Relaxed structures: P63/mmc NiSb(0001) on Pm-3m YB6(111)

9 cells of NiSb(0001) on 4 of YB6(111), with [2-1-10] along [10-1]; the film is strained by −1.6% and −1.6% in the plane and +1.8% along its normal. The learned potential PET-MAD placed the film on the substrate, for up to three pairs of terminations. DFT then relaxed up to 6 Å on each side of the interface, with the rest of the substrate held and the rest of the film rigid, and the same atoms of each slab alone.

The interface (120 B, 45 Ni, 45 Sb and 20 Y atoms), relaxed in r2SCAN+rVV10:
230
Lattice="11.5566 0 0 -5.7783 10.0083 0 0 0 38.4" pbc="T T F"
B 0.805 0.461 7.612
B 4.979 0.457 7.618
B 6.583 0.461 7.612
B 10.758 0.457 7.618
B 2.894 4.079 7.615
B 8.673 4.079 7.615
B -2.085 5.465 7.612
B 2.09 5.461 7.618
B 3.694 5.465 7.612
B 7.869 5.461 7.618
B 0.005 9.083 7.615
B 5.783 9.083 7.615
Y -0.009 3.337 8.201
Y 5.769 3.337 8.201
Y -2.898 8.341 8.201
Y 2.88 8.341 8.201
B 2.036 1.175 8.342
B 3.747 1.173 8.343
B 7.814 1.175 8.342
B 9.525 1.173 8.343
B 2.892 2.652 8.341
B 8.67 2.652 8.341
B -0.853 6.179 8.342
B 0.858 6.177 8.343
B 4.925 6.179 8.342
B 6.636 6.177 8.343
B 0.003 7.656 8.341
B 5.781 7.656 8.341
B 2.888 0.673 9.798
B 8.666 0.673 9.798
B 2.029 2.165 9.796
B 3.75 2.163 9.798
B 7.807 2.165 9.796
B 9.528 2.163 9.798
B -0.001 5.677 9.798
B 5.777 5.677 9.798
B -0.86 7.169 9.796
B 0.861 7.167 9.798
B 4.918 7.169 9.796
B 6.639 7.167 9.798
Y 0.002 0.001 10.295
Y 5.78 0.001 10.295
Y -2.887 5.005 10.295
Y 2.891 5.005 10.295
B -0.88 2.828 10.736
B 0.878 2.829 10.735
B 4.898 2.828 10.736
B 6.657 2.829 10.735
B -0.002 4.349 10.736
B 5.776 4.349 10.736
B -3.769 7.833 10.736
B -2.011 7.834 10.735
B 2.009 7.833 10.736
B 3.768 7.834 10.735
B -2.891 9.353 10.736
B 2.887 9.353 10.736
B 0.001 2.334 12.145
B 5.779 2.334 12.145
B -0.866 3.837 12.145
B 0.868 3.836 12.144
B 4.912 3.837 12.145
B 6.646 3.836 12.144
B -2.889 7.338 12.145
B 2.89 7.338 12.145
B -3.756 8.841 12.145
B -2.021 8.84 12.144
B 2.023 8.841 12.145
B 3.757 8.84 12.144
Y 2.889 1.668 12.599
Y 8.667 1.668 12.599
Y 0 6.672 12.599
Y 5.778 6.672 12.599
B 0 0.996 13.042
B -4.915 9.51 13.046
B 4.916 9.509 13.041
B 5.784 0.975 13.078
B -1.985 4.522 13.112
B 1.985 4.527 13.103
B 3.731 4.518 13.077
B 7.826 4.511 13.077
B -2.851 6.023 13.106
B 2.851 6.025 13.103
B -0.864 9.466 13.106
B 0.869 9.466 13.112
B 10.686 0.502 14.445
B 0.86 0.504 14.453
B 4.91 0.49 14.492
B 6.646 0.486 14.507
B 2.874 4.013 14.496
B 8.679 4.009 14.507
B 3.74 5.512 14.496
B 7.809 5.511 14.492
B 5.772 9.011 14.453
B -2.001 5.526 14.57
B 1.982 5.528 14.562
B -0.008 8.977 14.57
Y 5.826 3.315 14.966
Y 0.035 3.387 15.193
Y 2.867 8.301 15.192
Y -2.947 8.379 15.183
B 2.01 1.174 15.366
B 3.736 1.155 15.391
B 7.817 1.151 15.418
B 9.538 1.165 15.367
B 2.875 2.664 15.399
B 8.69 2.662 15.418
B 4.909 6.186 15.398
B 6.647 6.195 15.391
B 5.767 7.68 15.366
B 0.86 6.177 15.628
B -0.904 6.175 15.659
B -0.022 7.703 15.659
B 2.863 0.646 16.801
B 8.709 0.635 16.828
B 3.725 2.141 16.832
B 9.583 2.148 16.826
B 1.992 2.155 16.817
B 5.787 5.712 16.832
B 4.908 7.205 16.816
B 6.651 7.206 16.801
B 7.854 2.138 16.863
B -0.022 5.638 17.107
B -0.927 7.208 17.114
B 0.885 7.209 17.106
Y 11.484 0.046 17.164
Y 5.776 0.246 17.235
Y 3.19 4.83 17.179
Y 8.455 4.886 17.236
B 4.972 2.85 17.575
B 6.616 2.853 17.602
B 5.796 4.279 17.575
B -0.795 2.707 17.825
B 0.837 2.721 17.826
B -3.845 7.931 17.812
B 3.841 7.923 17.826
B 3.038 9.344 17.825
B -3.013 9.373 17.813
B 0 4.233 18.12
B -2.126 7.9 18.111
B 2.112 7.893 18.122
Ni 1.123 6.026 18.858
Ni 5.75 3.355 19.398
Ni -1.68 3.474 19.423
Ni 1.708 3.635 19.404
Ni 3.487 6.713 19.405
Ni -3.654 6.795 19.43
Ni -4.398 9.213 19.362
Ni 1.932 9.731 19.422
Ni -1.933 9.779 19.43
Sb 5.764 1.053 20.449
Sb 9.597 1.135 20.408
Sb 1.975 1.326 20.356
Sb 7.75 4.493 20.45
Sb 5.62 7.636 20.356
Sb 3.803 4.478 20.544
Sb -0.039 4.62 20.784
Sb 1.761 7.737 20.783
Sb -1.889 7.766 20.762
Ni -5.754 9.997 21.601
Ni 3.814 0.107 21.92
Ni 7.674 0.086 21.916
Ni 1.911 3.35 21.945
Ni 5.768 3.345 21.866
Ni 9.544 3.325 21.917
Ni 3.835 6.683 21.945
Ni 7.596 6.656 21.92
Ni -0.078 6.721 22.043
Sb -0.035 2.183 23.118
Sb -3.914 8.935 23.119
Sb 3.873 8.951 23.118
Sb 3.834 2.265 23.2
Sb 7.663 2.251 23.199
Sb -2.011 5.563 23.248
Sb 5.737 5.56 23.2
Sb -0.042 8.973 23.248
Sb 1.905 5.576 23.253
Ni 3.807 0.029 24.498
Ni 7.659 0.029 24.498
Ni 11.511 0.029 24.498
Ni 1.881 3.365 24.498
Ni 5.733 3.365 24.498
Ni 9.585 3.365 24.498
Ni -0.045 6.701 24.498
Ni 3.807 6.701 24.498
Ni 7.659 6.701 24.498
Sb 1.881 1.141 25.797
Sb 5.733 1.141 25.797
Sb 9.585 1.141 25.797
Sb -0.045 4.477 25.797
Sb 3.807 4.477 25.797
Sb 7.659 4.477 25.797
Sb -1.971 7.813 25.797
Sb 1.881 7.813 25.797
Sb 5.733 7.813 25.797
Ni 3.807 0.029 27.061
Ni 7.659 0.029 27.061
Ni 11.511 0.029 27.061
Ni 1.881 3.365 27.061
Ni 5.733 3.365 27.061
Ni 9.585 3.365 27.061
Ni -0.045 6.701 27.061
Ni 3.807 6.701 27.061
Ni 7.659 6.701 27.061
Sb -0.043 2.254 28.418
Sb 3.809 2.254 28.418
Sb 7.661 2.254 28.418
Sb -1.969 5.59 28.418
Sb 1.883 5.59 28.418
Sb 5.735 5.59 28.418
Sb -3.895 8.926 28.418
Sb -0.043 8.926 28.418
Sb 3.809 8.926 28.418
Ni 3.809 0.029 29.626
Ni 7.661 0.029 29.626
Ni 11.513 0.029 29.626
Ni 1.883 3.365 29.626
Ni 5.735 3.365 29.626
Ni 9.587 3.365 29.626
Ni -0.043 6.701 29.626
Ni 3.809 6.701 29.626
Ni 7.661 6.701 29.626
Sb 1.881 1.139 30.898
Sb 5.733 1.139 30.898
Sb 9.586 1.139 30.898
Sb -0.045 4.476 30.898
Sb 3.807 4.476 30.898
Sb 7.66 4.476 30.898
Sb -1.971 7.812 30.898
Sb 1.881 7.812 30.898
Sb 5.733 7.812 30.898

The strained slab of P63/mmc NiSb(0001) alone (45 Ni and 45 Sb atoms), relaxed in r2SCAN+rVV10:
90
Lattice="11.5566 0 0 -5.7783 10.0083 0 0 0 25.6" pbc="T T F"
Ni 6.327 3.029 7.049
Ni 7.648 0.492 7.109
Ni 9.183 3.153 7.109
Ni 1.891 3.434 7.143
Ni 3.758 6.667 7.144
Ni -3.849 6.696 7.164
Ni -1.936 10.007 7.164
Sb 4.129 4.297 7.678
Sb -1.649 7.633 7.716
Sb -0.262 4.404 7.888
Sb 1.842 8.047 7.888
Sb 1.834 1.22 8.011
Sb 5.647 7.824 8.012
Sb 9.691 1.087 8.224
Sb 5.673 1.102 8.302
Sb 7.668 4.559 8.302
Ni 1.937 5.563 8.348
Ni -3.729 8.835 8.402
Ni 0 0.01 9.521
Ni -0.07 6.722 9.468
Ni 1.867 3.296 9.608
Ni -1.909 3.386 9.633
Ni 5.672 3.407 9.597
Ni 3.865 6.759 9.608
Ni 1.9 9.983 9.633
Ni 3.789 0.104 9.666
Ni 7.591 6.69 9.666
Sb -0.026 2.24 10.836
Sb 7.669 2.255 10.812
Sb -1.947 5.626 10.816
Sb 1.885 5.594 10.823
Sb -0.059 8.896 10.816
Sb 3.833 8.926 10.836
Sb 3.787 2.287 10.855
Sb 5.7 5.601 10.854
Sb -3.887 8.926 10.896
Ni 3.801 0.039 12.148
Ni 7.653 0.039 12.148
Ni 11.505 0.039 12.148
Ni 1.875 3.376 12.148
Ni 5.727 3.376 12.148
Ni 9.579 3.376 12.148
Ni -0.051 6.712 12.148
Ni 3.801 6.712 12.148
Ni 7.653 6.712 12.148
Sb 1.875 1.151 13.446
Sb 5.727 1.151 13.446
Sb 9.579 1.151 13.446
Sb -0.051 4.487 13.446
Sb 3.801 4.487 13.446
Sb 7.653 4.487 13.446
Sb -1.977 7.824 13.446
Sb 1.875 7.824 13.446
Sb 5.727 7.824 13.446
Ni 3.801 0.039 14.71
Ni 7.653 0.039 14.71
Ni 11.505 0.039 14.71
Ni 1.875 3.375 14.71
Ni 5.727 3.375 14.71
Ni 9.579 3.375 14.71
Ni -0.051 6.711 14.71
Ni 3.801 6.711 14.71
Ni 7.653 6.711 14.71
Sb -0.049 2.264 16.067
Sb 3.803 2.264 16.067
Sb 7.655 2.264 16.067
Sb -1.975 5.6 16.067
Sb 1.877 5.6 16.067
Sb 5.729 5.6 16.067
Sb -3.901 8.936 16.067
Sb -0.049 8.936 16.067
Sb 3.803 8.936 16.067
Ni 3.803 0.039 17.275
Ni 7.655 0.039 17.275
Ni 11.507 0.039 17.275
Ni 1.877 3.375 17.275
Ni 5.729 3.375 17.275
Ni 9.581 3.375 17.275
Ni -0.049 6.711 17.275
Ni 3.803 6.711 17.275
Ni 7.655 6.711 17.275
Sb 1.875 1.15 18.547
Sb 5.727 1.15 18.547
Sb 9.58 1.15 18.547
Sb -0.051 4.486 18.547
Sb 3.801 4.486 18.547
Sb 7.654 4.486 18.547
Sb -1.977 7.822 18.547
Sb 1.875 7.822 18.547
Sb 5.727 7.822 18.547
